Relaxed structures from a DFT study of interstitial F at the coincidence interface of C54 TiSi2(001) with Ta-terminated WC-type TaN(0001)

They can include metastable forms and reference structures, such as a clean host or a free molecule. Learned potentials proposed many of the starting structures, and made any amorphous part.

A periodic cell (FN57Si84Ta76Ti42), relaxed in r2SCAN with the first 59 atoms held:
260
Lattice="11.873 4.1324 0 2.3153 12.3972 0 0.4343 0.3208 24.1686" pbc="T T T"
Si 9.677 5.184 0.043
Si 1.862 6.778 0.019
Si 11.534 9.243 0.044
Si 6.886 9.517 0.03
Si 9.254 13.651 0
Si 4.654 2.365 0.056
Si 4.646 5.151 0.074
Si 6.914 6.719 0.055
Si 11.966 6.687 0.053
Ti 7.105 4.066 0.214
Ti 4.449 7.797 0.209
Si 2.211 9.549 0.192
Ti 6.93 12.13 0.25
Si 11.642 14.684 0.176
Ti 2.358 3.856 0.275
Ti 9.185 8.05 0.252
Ti 11.47 12.011 0.262
Ti 2.332 12.211 0.251
Si 2.337 1.17 0.476
Si 9.191 10.695 0.472
N 4.454 2.196 20.539
N 1.575 2.393 20.547
N 8.96 4.377 20.502
N 6.085 4.59 20.497
N 3.201 4.788 20.518
N 10.556 6.762 20.51
N 7.686 6.989 20.485
N 4.837 7.207 20.481
N 1.982 7.398 20.511
N 12.201 9.172 20.499
N 9.325 9.377 20.541
N 6.466 9.595 20.469
N 3.54 9.807 20.475
N 8.063 11.978 20.526
N 5.159 12.203 20.525
N 12.563 14.166 20.527
N 9.671 14.342 20.477
N 14.159 16.542 20.509
N 10.945 11.767 20.552
Ta 7.452 3.585 21.884
Ta 4.952 8.907 21.865
Ta 6.556 11.261 21.943
Ta 8.157 13.649 21.947
Ta 4.6 3.892 22.011
Ta 1.677 4.059 21.974
Ta 11.893 5.793 21.985
Ta 8.993 6.063 21.969
Ta 6.201 6.26 21.992
Ta 3.402 6.442 21.974
Ta 10.73 8.451 21.969
Ta 7.803 8.623 21.984
Ta 2.095 9.028 22.011
Ta 12.369 10.837 21.98
Ta 3.634 11.432 21.972
Ta 11.091 13.462 21.982
Ta 12.641 15.888 22.016
Ta 2.965 1.464 22.104
Ta 9.436 11.041 22.095
Si 5.025 10.939 24.163
Ti 3.352 5.94 2.211
Ti 8.177 5.942 2.204
Si 8.241 3.197 2.302
Si 5.742 4.538 2.281
Si 10.535 4.521 2.305
Si 0.968 4.571 2.287
Si 5.786 7.34 2.28
Si 10.558 7.315 2.262
Si 3.287 8.677 2.294
Si 8.046 8.72 2.348
Ti 5.715 10.07 2.277
Si 12.854 11.494 2.322
Ti 8.123 14.214 2.308
Ti 1.02 1.84 2.39
Si 3.478 3.172 2.381
Ti 10.506 10.047 2.393
Si 3.414 11.471 2.379
Si 8.094 11.489 2.418
Si 5.759 12.805 2.422
Si 10.425 12.814 2.398
Ti 12.859 14.206 2.369
Si 3.323 4.575 4.44
Si 8.092 4.568 4.419
Ti 5.737 5.941 4.431
Ti 10.509 5.944 4.424
Si 3.384 7.314 4.426
Si 8.158 7.316 4.403
Si 5.671 8.666 4.405
Si 0.978 0.424 4.472
Ti 3.386 1.824 4.513
Si 1.036 3.241 4.497
Si 5.802 3.227 4.463
Si 10.455 8.645 4.478
Ti 3.328 10.056 4.456
Ti 8.082 10.068 4.482
Ti 12.847 10.077 4.46
Si 5.728 11.433 4.466
Si 10.483 11.468 4.496
Si 12.802 12.822 4.48
Si 8.052 12.851 4.501
Ti 10.454 14.241 4.477
Si 12.852 15.603 4.475
Si 9.255 6.603 6.543
Ti 6.909 8.011 6.512
Si 4.562 9.353 6.532
Si 2.135 2.524 6.628
Si 6.904 2.535 6.621
Ti 4.549 3.898 6.599
Ti 9.319 3.9 6.597
Si 2.208 5.263 6.614
Si 6.964 5.266 6.585
Si 11.719 5.314 6.575
Si 4.488 6.605 6.58
Ti 2.152 8.001 6.588
Ti 11.663 8.019 6.636
Si 9.325 9.4 6.564
Si 2.123 10.767 6.574
Si 6.877 10.805 6.574
Si 11.633 10.766 6.602
Ti 4.526 12.162 6.557
Ti 9.278 12.191 6.608
Si 11.672 13.547 6.595
Si 6.938 13.562 6.628
Si 6.815 6.653 8.622
Si 6.884 9.425 8.604
Si 4.545 10.708 8.579
Si 9.226 10.733 8.647
Si 2.253 1.11 8.681
Si 4.5 2.512 8.729
Si 9.329 5.314 8.747
Si 2.084 6.626 8.734
Ti 4.501 8.009 8.747
Ti 9.294 7.988 8.655
Si 2.192 9.419 8.688
Ti 11.609 12.165 8.735
Si 11.611 14.927 8.728
Ti 14.013 16.319 8.676
Ti 2.133 3.9 8.836
Ti 6.955 3.917 8.833
Si 4.578 5.292 8.764
Si 11.619 6.628 8.815
Si 11.661 9.447 8.762
Ti 6.928 12.147 8.788
Si 9.309 13.614 8.758
Si 3.57 11.524 10.541
Si 7.961 8.663 10.553
Ti 1.196 1.841 10.805
Ti 3.237 5.792 10.835
Ti 7.899 6.159 10.792
Ti 5.656 10.043 10.797
Ti 10.289 9.996 10.826
Ti 12.991 14.334 10.82
Ti 7.994 14.417 10.821
Si 12.963 11.555 10.867
Si 3.384 3.194 11.001
Si 8.819 3.824 10.995
Si 5.743 4.648 10.998
Si 10.311 7.226 11.008
Si 5.6 7.465 11.048
Si 3.377 8.638 11.048
Si 9.693 12.486 10.961
Si 5.797 12.681 11.031
Si 12.543 8.839 11.062
Si 11.151 4.505 11.18
Si 7.884 10.995 11.163
F 11.121 13.566 11.217
Ta 7.82 8.648 13.137
Ta 3.65 11.486 13.126
Ta 3.027 1.508 13.229
Ta 7.436 3.639 13.228
Ta 4.612 3.858 13.241
Ta 9.12 6.028 13.224
Ta 6.192 6.226 13.237
Ta 12.367 10.735 13.236
Ta 1.795 4.041 13.281
Ta 11.965 5.812 13.303
Ta 10.763 8.425 13.274
Ta 4.932 8.865 13.298
Ta 2.039 9.022 13.274
Ta 9.471 11.035 13.308
Ta 6.527 11.261 13.33
Ta 11.077 13.41 13.307
Ta 8.226 13.584 13.321
Ta 12.629 15.771 13.316
Ta 3.347 6.501 13.372
N 4.498 2.185 14.737
N 1.604 2.396 14.741
N 8.955 4.356 14.727
N 6.096 4.577 14.729
N 10.59 6.766 14.746
N 7.723 6.976 14.67
N 12.242 9.125 14.748
N 9.336 9.353 14.708
N 6.449 9.582 14.716
N 3.548 9.813 14.715
N 5.157 12.209 14.713
N 9.702 14.351 14.749
N 14.166 16.53 14.723
N 3.236 4.801 14.759
N 4.86 7.195 14.759
N 1.937 7.398 14.771
N 10.962 11.754 14.751
N 8.067 11.944 14.771
N 12.548 14.127 14.762
Ta 7.833 8.637 16.141
Ta 2.979 1.461 16.172
Ta 7.477 3.633 16.161
Ta 4.6 3.848 16.176
Ta 1.723 4.063 16.183
Ta 11.97 5.81 16.178
Ta 9.09 6.031 16.153
Ta 6.221 6.25 16.159
Ta 3.339 6.462 16.191
Ta 10.71 8.417 16.174
Ta 4.949 8.863 16.166
Ta 2.066 9.074 16.18
Ta 12.328 10.806 16.184
Ta 9.445 11.021 16.188
Ta 6.559 11.249 16.178
Ta 3.674 11.472 16.15
Ta 11.058 13.414 16.199
Ta 8.178 13.635 16.184
Ta 12.666 15.817 16.18
N 4.472 2.184 17.632
N 1.596 2.4 17.635
N 8.971 4.365 17.614
N 6.094 4.579 17.615
N 3.215 4.792 17.632
N 10.585 6.755 17.622
N 7.712 6.978 17.606
N 4.836 7.192 17.615
N 1.95 7.407 17.632
N 12.208 9.144 17.63
N 9.325 9.364 17.623
N 6.451 9.585 17.609
N 3.561 9.809 17.611
N 10.943 11.75 17.639
N 8.063 11.972 17.631
N 5.171 12.199 17.622
N 12.558 14.15 17.633
N 9.673 14.364 17.627
N 14.168 16.543 17.622
Ta 4.946 8.865 19.047
Ta 2.968 1.464 19.098
Ta 7.47 3.637 19.057
Ta 4.588 3.852 19.08
Ta 1.708 4.07 19.085
Ta 11.959 5.816 19.08
Ta 9.084 6.035 19.064
Ta 6.206 6.25 19.058
Ta 3.332 6.461 19.076
Ta 10.702 8.428 19.077
Ta 7.828 8.65 19.059
Ta 2.063 9.079 19.077
Ta 12.325 10.816 19.084
Ta 9.445 11.034 19.1
Ta 6.559 11.257 19.069
Ta 3.672 11.475 19.066
Ta 11.057 13.42 19.084
Ta 8.171 13.64 19.076
Ta 12.665 15.819 19.078

A periodic cell (FN57Si84Ta76Ti42), relaxed in r2SCAN with the first 59 atoms held:
260
Lattice="11.873 4.1324 0 2.3153 12.3972 0 0.4343 0.3208 24.1686" pbc="T T T"
Si 9.677 5.184 0.043
Si 1.862 6.778 0.019
Si 11.534 9.243 0.044
Si 6.886 9.517 0.03
Si 9.254 13.651 0
Si 4.654 2.365 0.056
Si 4.646 5.151 0.074
Si 6.914 6.719 0.055
Si 11.966 6.687 0.053
Ti 7.105 4.066 0.214
Ti 4.449 7.797 0.209
Si 2.211 9.549 0.192
Ti 6.93 12.13 0.25
Si 11.642 14.684 0.176
Ti 2.358 3.856 0.275
Ti 9.185 8.05 0.252
Ti 11.47 12.011 0.262
Ti 2.332 12.211 0.251
Si 2.337 1.17 0.476
Si 9.191 10.695 0.472
N 4.454 2.196 20.539
N 1.575 2.393 20.547
N 8.96 4.377 20.502
N 6.085 4.59 20.497
N 3.201 4.788 20.518
N 10.556 6.762 20.51
N 7.686 6.989 20.485
N 4.837 7.207 20.481
N 1.982 7.398 20.511
N 12.201 9.172 20.499
N 9.325 9.377 20.541
N 6.466 9.595 20.469
N 3.54 9.807 20.475
N 8.063 11.978 20.526
N 5.159 12.203 20.525
N 12.563 14.166 20.527
N 9.671 14.342 20.477
N 14.159 16.542 20.509
N 10.945 11.767 20.552
Ta 7.452 3.585 21.884
Ta 4.952 8.907 21.865
Ta 6.556 11.261 21.943
Ta 8.157 13.649 21.947
Ta 4.6 3.892 22.011
Ta 1.677 4.059 21.974
Ta 11.893 5.793 21.985
Ta 8.993 6.063 21.969
Ta 6.201 6.26 21.992
Ta 3.402 6.442 21.974
Ta 10.73 8.451 21.969
Ta 7.803 8.623 21.984
Ta 2.095 9.028 22.011
Ta 12.369 10.837 21.98
Ta 3.634 11.432 21.972
Ta 11.091 13.462 21.982
Ta 12.641 15.888 22.016
Ta 2.965 1.464 22.104
Ta 9.436 11.041 22.095
Si 5.025 10.939 24.163
Ti 3.37 5.94 2.204
Ti 8.192 5.942 2.201
Si 8.257 3.193 2.296
Si 5.759 4.532 2.271
Si 10.553 4.524 2.308
Si 0.983 4.574 2.288
Si 5.807 7.348 2.269
Si 10.574 7.318 2.259
Si 3.305 8.685 2.292
Ti 5.733 10.072 2.274
Si 12.868 11.496 2.318
Ti 8.141 14.208 2.295
Ti 1.035 1.846 2.391
Si 3.496 3.172 2.37
Si 8.065 8.719 2.354
Ti 10.522 10.047 2.39
Si 3.434 11.472 2.37
Si 8.108 11.487 2.417
Si 5.775 12.806 2.418
Si 10.442 12.813 2.403
Ti 12.877 14.209 2.371
Si 5.872 3.22 4.426
Si 3.368 4.581 4.424
Si 8.153 4.565 4.414
Ti 5.796 5.94 4.398
Ti 10.557 5.947 4.426
Si 3.424 7.318 4.401
Si 8.222 7.314 4.407
Si 5.721 8.669 4.402
Si 1.027 0.425 4.464
Ti 3.443 1.823 4.503
Si 1.082 3.247 4.492
Si 10.505 8.644 4.485
Ti 3.381 10.058 4.455
Ti 8.143 10.067 4.487
Ti 12.899 10.08 4.457
Si 5.781 11.43 4.456
Si 10.546 11.465 4.494
Si 12.857 12.823 4.486
Si 8.116 12.85 4.492
Ti 10.514 14.235 4.481
Si 12.901 15.606 4.481
Ti 4.612 3.857 6.533
Si 7.006 5.259 6.546
Si 4.576 6.643 6.511
Ti 6.969 8.017 6.505
Si 4.618 9.365 6.546
Ti 4.579 12.15 6.541
Si 2.196 2.511 6.61
Si 6.955 2.517 6.6
Ti 9.368 3.898 6.609
Si 2.266 5.284 6.622
Si 11.782 5.308 6.564
Si 9.32 6.597 6.57
Ti 2.227 7.993 6.581
Ti 11.733 8.032 6.642
Si 9.393 9.408 6.584
Si 2.174 10.764 6.575
Si 6.94 10.817 6.554
Si 11.703 10.76 6.613
Ti 9.346 12.171 6.603
Si 6.996 13.544 6.609
Si 11.744 13.53 6.607
Si 4.606 5.267 8.517
Si 2.336 1.111 8.647
Si 6.972 6.665 8.581
Si 6.935 9.447 8.57
Si 4.604 10.74 8.602
Si 4.595 2.5 8.739
Ti 9.383 8.001 8.68
Si 2.249 9.409 8.697
Si 9.303 10.742 8.69
Si 9.407 13.592 8.733
Ti 14.044 16.326 8.675
Ti 2.237 3.875 8.798
Ti 6.999 3.913 8.781
Si 9.42 5.303 8.803
Si 2.227 6.593 8.762
Si 11.722 6.593 8.755
Ti 4.586 8.006 8.75
Si 11.834 9.469 8.798
Ti 11.708 12.149 8.77
Ti 6.988 12.158 8.757
Si 11.662 14.889 8.755
Si 7.997 8.798 10.532
Si 3.535 11.489 10.561
Ti 3.987 5.9 10.736
Ti 1.294 1.738 10.797
Ti 7.878 6.029 10.777
Ti 5.781 10.125 10.796
Ti 8.121 14.285 10.82
Ti 13.065 14.404 10.805
Si 12.099 8.118 10.94
Ti 10.421 10.045 10.854
Si 10.154 12.703 10.901
Si 3.499 3.197 10.954
Si 8.488 3.293 10.999
Si 3.425 8.801 11.029
Si 5.801 12.683 11.015
Si 6.059 4.334 11.15
Si 10.903 4.638 11.066
Si 5.847 7.664 11.061
Si 8.043 11.46 11.083
Si 9.841 7.401 11.213
Si 12.419 12.012 11.207
F 2.185 5.753 11.614
Ta 7.816 8.635 13.128
Ta 3.658 11.471 13.124
Ta 3.008 1.505 13.223
Ta 1.74 4.049 13.239
Ta 6.149 6.205 13.225
Ta 11.028 13.496 13.223
Ta 7.418 3.648 13.317
Ta 4.598 3.848 13.259
Ta 11.937 5.827 13.255
Ta 9.089 6.036 13.285
Ta 10.754 8.467 13.334
Ta 4.91 8.85 13.281
Ta 1.996 9.027 13.268
Ta 9.45 11.057 13.305
Ta 6.544 11.26 13.304
Ta 12.6 15.816 13.271
Ta 3.273 6.46 13.351
Ta 12.289 10.791 13.37
Ta 8.182 13.583 13.379
N 1.587 2.417 14.71
N 7.691 6.984 14.684
N 4.801 7.18 14.739
N 9.311 9.37 14.719
N 6.429 9.577 14.695
N 3.533 9.811 14.698
N 5.151 12.207 14.7
N 12.538 14.152 14.735
N 14.151 16.544 14.685
N 4.475 2.185 14.76
N 8.947 4.372 14.757
N 6.065 4.59 14.754
N 3.203 4.791 14.76
N 10.57 6.77 14.753
N 1.923 7.411 14.794
N 12.215 9.124 14.799
N 10.942 11.769 14.75
N 8.052 11.945 14.784
N 9.663 14.369 14.77
Ta 7.812 8.643 16.143
Ta 3.662 11.476 16.136
Ta 2.963 1.461 16.169
Ta 7.462 3.642 16.186
Ta 4.579 3.852 16.186
Ta 1.705 4.066 16.186
Ta 11.958 5.814 16.165
Ta 9.075 6.037 16.172
Ta 6.198 6.257 16.16
Ta 3.318 6.465 16.196
Ta 10.693 8.42 16.195
Ta 4.93 8.863 16.155
Ta 2.053 9.085 16.176
Ta 12.314 10.814 16.212
Ta 9.43 11.029 16.195
Ta 6.542 11.249 16.173
Ta 11.046 13.428 16.183
Ta 8.16 13.639 16.201
Ta 12.657 15.823 16.17
N 4.458 2.186 17.638
N 1.585 2.402 17.633
N 8.965 4.368 17.622
N 6.08 4.586 17.623
N 3.202 4.793 17.635
N 10.579 6.755 17.627
N 7.697 6.983 17.61
N 4.821 7.196 17.615
N 1.943 7.414 17.639
N 12.199 9.146 17.642
N 9.312 9.37 17.628
N 6.437 9.587 17.606
N 3.552 9.812 17.605
N 10.931 11.761 17.642
N 8.049 11.972 17.636
N 5.16 12.2 17.617
N 12.547 14.156 17.627
N 9.666 14.366 17.633
N 14.16 16.546 17.614
Ta 4.939 8.867 19.045
Ta 2.961 1.464 19.098
Ta 7.464 3.639 19.063
Ta 4.581 3.854 19.084
Ta 1.702 4.07 19.087
Ta 11.955 5.816 19.078
Ta 9.079 6.037 19.069
Ta 6.199 6.253 19.06
Ta 3.326 6.463 19.077
Ta 10.696 8.43 19.084
Ta 7.821 8.652 19.061
Ta 2.058 9.082 19.075
Ta 12.319 10.82 19.09
Ta 9.439 11.037 19.103
Ta 6.551 11.258 19.068
Ta 3.667 11.476 19.061
Ta 11.053 13.424 19.082
Ta 8.164 13.641 19.081
Ta 12.662 15.821 19.076

A periodic cell (FN57Si84Ta76Ti42), relaxed in r2SCAN with the first 59 atoms held:
260
Lattice="11.873 4.1324 0 2.3153 12.3972 0 0.4343 0.3208 24.1686" pbc="T T T"
Si 9.677 5.184 0.043
Si 1.862 6.778 0.019
Si 11.534 9.243 0.044
Si 6.886 9.517 0.03
Si 9.254 13.651 0
Si 4.654 2.365 0.056
Si 4.646 5.151 0.074
Si 6.914 6.719 0.055
Si 11.966 6.687 0.053
Ti 7.105 4.066 0.214
Ti 4.449 7.797 0.209
Si 2.211 9.549 0.192
Ti 6.93 12.13 0.25
Si 11.642 14.684 0.176
Ti 2.358 3.856 0.275
Ti 9.185 8.05 0.252
Ti 11.47 12.011 0.262
Ti 2.332 12.211 0.251
Si 2.337 1.17 0.476
Si 9.191 10.695 0.472
N 4.454 2.196 20.539
N 1.575 2.393 20.547
N 8.96 4.377 20.502
N 6.085 4.59 20.497
N 3.201 4.788 20.518
N 10.556 6.762 20.51
N 7.686 6.989 20.485
N 4.837 7.207 20.481
N 1.982 7.398 20.511
N 12.201 9.172 20.499
N 9.325 9.377 20.541
N 6.466 9.595 20.469
N 3.54 9.807 20.475
N 8.063 11.978 20.526
N 5.159 12.203 20.525
N 12.563 14.166 20.527
N 9.671 14.342 20.477
N 14.159 16.542 20.509
N 10.945 11.767 20.552
Ta 7.452 3.585 21.884
Ta 4.952 8.907 21.865
Ta 6.556 11.261 21.943
Ta 8.157 13.649 21.947
Ta 4.6 3.892 22.011
Ta 1.677 4.059 21.974
Ta 11.893 5.793 21.985
Ta 8.993 6.063 21.969
Ta 6.201 6.26 21.992
Ta 3.402 6.442 21.974
Ta 10.73 8.451 21.969
Ta 7.803 8.623 21.984
Ta 2.095 9.028 22.011
Ta 12.369 10.837 21.98
Ta 3.634 11.432 21.972
Ta 11.091 13.462 21.982
Ta 12.641 15.888 22.016
Ta 2.965 1.464 22.104
Ta 9.436 11.041 22.095
Si 5.025 10.939 24.163
Ti 3.352 5.916 2.204
Ti 8.177 5.914 2.191
Si 8.237 3.166 2.29
Si 0.966 4.548 2.295
Si 5.741 4.509 2.264
Si 10.532 4.495 2.304
Si 5.788 7.316 2.263
Si 10.56 7.288 2.257
Si 3.283 8.657 2.288
Si 8.046 8.693 2.345
Ti 5.711 10.045 2.268
Si 12.851 11.464 2.326
Ti 8.12 14.184 2.287
Ti 1.019 1.817 2.392
Si 3.477 3.148 2.371
Ti 10.505 10.013 2.384
Si 3.413 11.445 2.374
Si 8.084 11.457 2.412
Si 5.757 12.779 2.413
Si 10.419 12.783 2.384
Ti 12.856 14.178 2.373
Si 5.822 3.193 4.41
Si 3.334 4.546 4.433
Si 8.125 4.529 4.399
Ti 5.756 5.908 4.391
Ti 10.535 5.91 4.425
Si 3.384 7.285 4.407
Si 8.19 7.276 4.384
Si 5.686 8.638 4.381
Si 5.735 11.399 4.449
Si 0.988 0.389 4.469
Ti 3.4 1.79 4.494
Si 1.058 3.214 4.5
Si 10.482 8.61 4.481
Ti 3.34 10.022 4.451
Ti 8.113 10.034 4.474
Ti 12.872 10.045 4.477
Si 10.53 11.428 4.47
Si 8.076 12.825 4.471
Si 12.824 12.787 4.496
Ti 10.489 14.197 4.456
Si 12.871 15.578 4.479
Si 6.931 2.471 6.545
Si 6.955 5.206 6.514
Si 4.529 6.588 6.515
Si 9.278 6.556 6.538
Ti 6.93 7.975 6.471
Si 4.57 9.286 6.515
Si 6.891 10.759 6.54
Ti 4.547 12.115 6.546
Ti 9.293 12.091 6.543
Si 2.165 2.457 6.627
Ti 4.579 3.797 6.552
Ti 9.311 3.838 6.612
Si 2.229 5.194 6.633
Si 11.746 5.259 6.586
Ti 2.174 7.926 6.601
Ti 11.685 7.965 6.646
Si 9.356 9.359 6.563
Si 2.129 10.713 6.571
Si 11.637 10.72 6.63
Si 6.944 13.495 6.592
Si 11.662 13.491 6.631
Si 4.578 5.236 8.548
Si 6.91 6.607 8.513
Si 4.578 10.648 8.536
Si 9.279 13.534 8.538
Ti 9.34 7.936 8.645
Si 6.926 9.38 8.55
Si 2.313 1.071 8.675
Ti 6.963 3.874 8.709
Si 9.317 5.284 8.749
Ti 4.55 7.95 8.734
Si 2.211 9.367 8.668
Si 9.252 10.725 8.699
Ti 6.903 12.064 8.731
Ti 13.981 16.253 8.683
Si 4.625 2.348 8.754
Si 2.165 6.503 8.82
Si 11.631 6.544 8.809
Si 11.763 9.391 8.792
Ti 11.686 12.118 8.819
Si 11.577 14.857 8.789
Ti 2.247 3.797 8.852
Si 7.946 8.605 10.51
Si 3.525 11.317 10.498
Ti 1.246 1.767 10.808
Ti 3.816 5.724 10.782
Ti 7.77 6.106 10.762
Ti 10.268 9.821 10.814
Ti 5.751 10.08 10.77
Ti 12.98 14.233 10.833
Ti 9.929 14.34 10.822
Si 12.388 8.432 11.033
Si 3.412 3.155 11.09
Si 8.997 3.98 11.062
Si 6 4.146 11.115
Si 10.162 7.177 11.054
Si 1.627 7.332 11.078
Si 5.677 7.602 11.103
Si 3.482 8.895 11.107
Si 5.538 12.552 11.109
Si 8.07 10.907 11.177
F 8.171 13.512 11.169
Si 11.304 4.378 11.256
Si 11.176 12.107 11.301
Ta 7.823 8.646 13.124
Ta 3.659 11.495 13.127
Ta 9.092 6.011 13.233
Ta 6.165 6.214 13.224
Ta 8.194 13.671 13.24
Ta 2.98 1.526 13.259
Ta 7.466 3.652 13.27
Ta 4.573 3.882 13.293
Ta 1.751 4.065 13.275
Ta 11.946 5.836 13.305
Ta 3.269 6.526 13.301
Ta 10.736 8.429 13.296
Ta 4.939 8.88 13.314
Ta 2.028 9.067 13.332
Ta 12.311 10.791 13.296
Ta 9.482 11.071 13.304
Ta 6.561 11.292 13.292
Ta 11.059 13.466 13.389
Ta 12.638 15.775 13.364
N 4.488 2.196 14.748
N 1.587 2.42 14.745
N 6.085 4.59 14.742
N 3.212 4.824 14.75
N 7.705 6.988 14.669
N 4.821 7.197 14.733
N 9.317 9.376 14.701
N 6.453 9.606 14.703
N 3.548 9.827 14.725
N 8.064 12.013 14.744
N 5.156 12.218 14.704
N 14.166 16.552 14.735
N 8.96 4.374 14.768
N 10.57 6.773 14.752
N 1.924 7.416 14.789
N 12.214 9.138 14.759
N 10.953 11.77 14.786
N 12.563 14.156 14.821
N 9.641 14.377 14.762
Ta 7.823 8.652 16.137
Ta 2.971 1.474 16.178
Ta 7.464 3.649 16.181
Ta 4.587 3.864 16.184
Ta 1.709 4.08 16.187
Ta 11.963 5.824 16.184
Ta 9.078 6.046 16.165
Ta 6.208 6.263 16.153
Ta 3.327 6.474 16.186
Ta 10.696 8.431 16.183
Ta 4.946 8.872 16.164
Ta 2.064 9.085 16.205
Ta 12.318 10.819 16.203
Ta 9.434 11.042 16.188
Ta 6.556 11.266 16.163
Ta 3.674 11.485 16.154
Ta 11.049 13.432 16.219
Ta 8.164 13.653 16.188
Ta 12.664 15.832 16.206
N 4.464 2.195 17.637
N 1.59 2.41 17.638
N 8.965 4.377 17.628
N 6.085 4.592 17.62
N 3.206 4.802 17.634
N 10.579 6.765 17.626
N 7.702 6.988 17.606
N 4.83 7.2 17.611
N 1.946 7.414 17.641
N 12.2 9.153 17.637
N 9.317 9.376 17.623
N 6.447 9.596 17.604
N 3.562 9.818 17.617
N 10.933 11.76 17.648
N 8.055 11.981 17.63
N 5.169 12.207 17.621
N 9.664 14.374 17.637
N 14.168 16.554 17.63
N 12.554 14.159 17.651
Ta 4.945 8.869 19.047
Ta 2.965 1.469 19.1
Ta 7.465 3.643 19.063
Ta 4.583 3.858 19.083
Ta 1.704 4.075 19.087
Ta 11.957 5.822 19.084
Ta 9.08 6.041 19.068
Ta 6.202 6.256 19.058
Ta 3.33 6.466 19.076
Ta 10.697 8.434 19.08
Ta 7.824 8.655 19.058
Ta 2.062 9.083 19.084
Ta 12.321 10.821 19.09
Ta 9.44 11.038 19.101
Ta 6.556 11.262 19.066
Ta 3.672 11.48 19.068
Ta 11.053 13.425 19.091
Ta 8.166 13.644 19.079
Ta 12.663 15.825 19.087
